Relaxed surfaces of MnNiO2 (R-3m)

Miller indices refer to the conventional cell with roughly a = 3.0 Å, c = 14.9 Å. A slab's termination, or an adsorbate's site, needn't be the most stable one. Unless it was free, the lattice is the bulk crystal's, which may come from another functional.

A (10-14) slab with OH added as an adsorbate (HMn8Ni8O17, net moment 0.1 μB), relaxed in r2SCAN+U with the first 8 atoms held:
34
Lattice="-6.1189 0 0 -3.0595 -6.066 0 0 0 20.803" pbc="T T F"
O -6.123 -2.979 5.945
O -3.064 -2.981 5.945
Mn -7.656 -4.538 5.955
Mn -4.596 -4.537 5.955
Ni -4.593 -1.481 6.014
Ni -1.533 -1.482 6.014
O -6.119 -0.014 5.983
O -3.06 -0.014 5.984
Ni -6.12 -6.039 8.074
Ni -3.065 -6.037 8.077
O -7.651 -4.576 8.106
O -4.593 -4.575 8.103
Mn -6.127 -3.031 8.069
Mn -3.059 -3.032 8.088
O -4.595 -1.454 8.116
O -1.531 -1.451 8.09
O -6.132 -6.019 10.144
O -3.052 -6.004 10.148
Ni -7.655 -4.53 10.209
Ni -4.591 -4.531 10.198
O -6.119 -3.028 10.205
Mn -4.589 -1.481 10.205
Mn -1.543 -1.487 10.226
O -3.073 -3.021 10.254
O -4.659 -4.555 12.229
O -4.647 -1.428 12.19
Mn -6.118 -6.041 12.345
O -7.591 -4.545 12.259
Ni -6.108 -3.026 12.268
O -1.473 -1.434 12.273
Mn -3.071 -5.96 12.358
Ni -3.06 -3.022 12.464
O -3.28 -3.06 14.315
H -2.467 -2.955 14.816

A (10-14) slab with OH added as an adsorbate (HMn8Ni8O17, net moment 1 μB), relaxed in r2SCAN+U with the first 8 atoms held:
34
Lattice="-6.1189 0 0 -3.0595 -6.066 0 0 0 20.803" pbc="T T F"
O -6.123 -2.979 5.945
O -3.064 -2.981 5.945
Mn -7.656 -4.538 5.955
Mn -4.596 -4.537 5.955
Ni -4.593 -1.481 6.014
Ni -1.533 -1.482 6.014
O -6.119 -0.014 5.983
O -3.06 -0.014 5.984
Ni -6.121 -6.047 8.06
Ni -3.063 -6.045 8.087
O -7.661 -4.565 8.116
O -4.584 -4.565 8.109
Mn -6.124 -3.02 8.073
Mn -3.062 -3.014 8.102
O -4.595 -1.46 8.073
O -1.531 -1.46 8.073
O -6.116 -6.028 10.111
O -3.06 -6.002 10.198
Ni -7.659 -4.562 10.203
Ni -4.583 -4.559 10.185
O -6.128 -3.029 10.231
Mn -4.607 -1.466 10.242
Mn -1.523 -1.474 10.253
O -3.067 -3.048 10.356
O -7.387 -4.693 12.229
O -4.802 -4.638 12.197
Ni -6.15 -3.088 12.252
Mn -3.034 -0.024 12.278
O -4.49 -1.387 12.395
O -1.612 -1.422 12.41
Ni -3.154 -2.994 12.466
Mn -3.05 -5.827 12.69
O -3.127 -4.161 14.067
H -2.349 -4.031 14.617

A (10-14) slab with O added as an adsorbate (Mn8Ni8O17, net moment 4.4 μB), relaxed in r2SCAN+U with the first 8 atoms held:
33
Lattice="-6.1189 0 0 -3.0595 -6.066 0 0 0 20.803" pbc="T T F"
O -6.123 -2.979 5.945
O -3.064 -2.981 5.945
Mn -7.656 -4.538 5.955
Mn -4.596 -4.537 5.955
Ni -4.593 -1.481 6.014
Ni -1.533 -1.482 6.014
O -6.119 -0.014 5.983
O -3.06 -0.014 5.984
Ni -6.122 -6.039 8.072
Ni -3.063 -6.037 8.074
O -7.658 -4.565 8.104
O -4.586 -4.565 8.104
Mn -6.123 -3.025 8.076
Mn -3.063 -3.026 8.089
O -4.588 -1.459 8.076
O -1.538 -1.459 8.073
O -6.123 -6.01 10.143
O -3.063 -5.99 10.145
Ni -7.649 -4.542 10.208
Ni -4.596 -4.542 10.208
O -6.122 -3.049 10.23
Mn -4.593 -1.479 10.214
Mn -1.532 -1.48 10.214
O -3.064 -3.044 10.256
O -7.589 -4.586 12.265
O -4.652 -4.584 12.267
Ni -6.12 -3.026 12.288
O -4.655 -1.412 12.287
O -1.476 -1.414 12.292
Mn -3.064 -5.968 12.374
Ni -3.059 -3.038 12.433
Mn -3.062 -0.024 12.366
O -3.067 -3.022 14.251

A (10-14) slab with O added as an adsorbate (Mn8Ni8O17, net moment 2 μB), relaxed in r2SCAN+U with the first 8 atoms held:
33
Lattice="-6.1189 0 0 -3.0595 -6.066 0 0 0 20.803" pbc="T T F"
O -6.123 -2.979 5.945
O -3.064 -2.981 5.945
Mn -7.656 -4.538 5.955
Mn -4.596 -4.537 5.955
Ni -4.593 -1.481 6.014
Ni -1.533 -1.482 6.014
O -6.119 -0.014 5.983
O -3.06 -0.014 5.984
Ni -6.123 -6.038 8.083
Ni -3.063 -6.026 8.065
O -7.641 -4.565 8.116
O -4.604 -4.566 8.116
Mn -6.123 -3.026 8.082
Mn -3.064 -3.035 8.103
O -4.596 -1.461 8.066
O -1.53 -1.461 8.067
O -3.063 -5.962 10.113
O -6.123 -6.024 10.188
Ni -7.633 -4.563 10.24
Ni -4.615 -4.565 10.239
Mn -4.576 -1.475 10.188
Mn -1.554 -1.473 10.187
O -6.123 -3.067 10.276
O -3.066 -3.059 10.309
Mn -3.063 -5.92 12.283
O -7.731 -4.556 12.33
O -4.524 -4.567 12.328
Ni -6.123 -3.068 12.297
O -4.853 -1.271 12.258
O -1.263 -1.269 12.252
Ni -3.073 -3.21 12.469
Mn -3.056 -0.688 12.759
O -3.053 -1.961 13.92

A (10-14) slab with O added as an adsorbate (Mn8Ni8O17, net moment 2 μB), relaxed in r2SCAN+U with the first 8 atoms held:
33
Lattice="-6.1189 0 0 -3.0595 -6.066 0 0 0 20.803" pbc="T T F"
O -6.123 -2.979 5.945
O -3.064 -2.981 5.945
Mn -7.656 -4.538 5.955
Mn -4.596 -4.537 5.955
Ni -4.593 -1.481 6.014
Ni -1.533 -1.482 6.014
O -6.119 -0.014 5.983
O -3.06 -0.014 5.984
Ni -6.133 -6.03 8.082
Ni -3.063 -6.033 8.07
O -7.659 -4.582 8.111
O -4.589 -4.58 8.108
Mn -6.116 -3.046 8.063
Mn -3.071 -3.048 8.084
O -4.596 -1.451 8.07
O -1.529 -1.452 8.145
O -3.167 -6.062 10.13
O -6.148 -5.999 10.134
O -6.069 -3.057 10.164
O -2.927 -2.953 10.207
Mn -4.579 -1.465 10.185
Mn -1.539 -1.453 10.18
Ni -4.622 -4.558 10.251
Ni -7.614 -4.52 10.251
O -1.432 -1.481 12.012
O -4.705 -1.487 12.135
Ni -6.102 -3.032 12.223
Mn -3.041 -5.92 12.345
O -7.618 -4.46 12.306
O -4.592 -4.477 12.305
Ni -3.065 -2.863 12.469
Mn -3.07 -0.011 12.763
O -3.231 -1.629 13.978

A (10-14) slab with O2H added as an adsorbate (HMn8Ni8O18, net moment 1 μB), relaxed in r2SCAN+U with the first 8 atoms held:
35
Lattice="-6.1189 0 0 -3.0595 -6.066 0 0 0 20.803" pbc="T T F"
O -6.123 -2.979 5.945
O -3.064 -2.981 5.945
Mn -7.656 -4.538 5.955
Mn -4.596 -4.537 5.955
Ni -4.593 -1.481 6.014
Ni -1.533 -1.482 6.014
O -6.119 -0.014 5.983
O -3.06 -0.014 5.984
Ni -6.135 -6.037 8.08
Ni -3.052 -6.035 8.077
O -7.651 -4.579 8.099
O -4.594 -4.584 8.109
Mn -6.102 -3.039 8.075
Mn -3.083 -3.039 8.08
O -4.594 -1.445 8.068
O -1.531 -1.457 8.153
O -6.083 -6.022 10.141
O -3.119 -6.025 10.136
Ni -7.648 -4.524 10.19
Ni -4.597 -4.524 10.246
O -6.142 -3.015 10.206
O -3.019 -3.002 10.206
Mn -1.529 -1.47 10.154
Mn -4.586 -1.502 10.274
O -1.517 -1.443 11.98
O -7.634 -4.525 12.195
O -4.616 -4.501 12.309
O -4.63 -1.451 12.335
Mn -6.145 -6.028 12.377
Mn -3.047 -5.97 12.361
Ni -6.189 -3.005 12.373
Ni -3.005 -3.009 12.441
O -7.027 -2.667 14.263
O -2.393 -2.68 14.263
H -6.856 -3.362 14.908

A (10-14) slab with O2H added as an adsorbate (HMn8Ni8O18, net moment 1 μB), relaxed in r2SCAN+U with the first 8 atoms held:
35
Lattice="-6.1189 0 0 -3.0595 -6.066 0 0 0 20.803" pbc="T T F"
O -6.123 -2.979 5.945
O -3.064 -2.981 5.945
Mn -7.656 -4.538 5.955
Mn -4.596 -4.537 5.955
Ni -4.593 -1.481 6.014
Ni -1.533 -1.482 6.014
O -6.119 -0.014 5.983
O -3.06 -0.014 5.984
Ni -6.123 -6.042 8.079
Ni -3.061 -6.038 8.067
O -7.648 -4.559 8.109
O -4.596 -4.564 8.125
Mn -6.116 -3.021 8.089
Mn -3.071 -3.021 8.091
O -4.59 -1.459 8.079
O -1.534 -1.464 8.065
O -3.062 -5.993 10.121
O -6.119 -6.022 10.169
Ni -7.644 -4.556 10.184
Ni -4.584 -4.537 10.244
Mn -1.533 -1.496 10.183
O -6.11 -3.069 10.321
O -3.067 -3.04 10.341
Mn -4.598 -1.508 10.266
O -7.682 -4.707 12.207
Mn -3.068 -5.996 12.313
O -4.471 -4.607 12.322
O -1.416 -1.291 12.278
Ni -2.92 -3.11 12.423
Ni -6.229 -2.959 12.411
O -4.815 -1.347 12.388
Mn -3.071 -0.007 12.357
O -2.454 -3.068 14.248
O -7.089 -3.135 14.321
H -6.921 -2.353 14.863

A (10-14) slab with O2H added as an adsorbate (HMn8Ni8O18, net moment 1 μB), relaxed in r2SCAN+U with the first 8 atoms held:
35
Lattice="-6.1189 0 0 -3.0595 -6.066 0 0 0 20.803" pbc="T T F"
O -6.123 -2.979 5.945
O -3.064 -2.981 5.945
Mn -7.656 -4.538 5.955
Mn -4.596 -4.537 5.955
Ni -4.593 -1.481 6.014
Ni -1.533 -1.482 6.014
O -6.119 -0.014 5.983
O -3.06 -0.014 5.984
Ni -6.123 -6.038 8.08
Ni -3.062 -6.031 8.068
O -7.655 -4.56 8.117
O -4.59 -4.562 8.119
Mn -6.124 -3.027 8.079
Mn -3.068 -3.026 8.095
O -4.588 -1.465 8.073
O -1.537 -1.462 8.069
O -3.061 -5.971 10.124
O -6.126 -6.026 10.166
Ni -7.64 -4.558 10.232
Ni -4.606 -4.561 10.236
Mn -4.592 -1.476 10.211
Mn -1.538 -1.482 10.198
O -6.117 -3.079 10.253
O -3.053 -3.056 10.375
Mn -3.06 -5.972 12.303
O -7.658 -4.655 12.312
O -4.612 -4.659 12.311
Ni -6.121 -2.989 12.288
O -4.787 -1.36 12.304
O -1.3 -1.334 12.275
Ni -3.031 -2.963 12.366
Mn -3.057 -0.051 12.502
O -2.907 -2.76 14.155
O -3.005 -1.333 14.463
H -3.868 -1.309 14.9
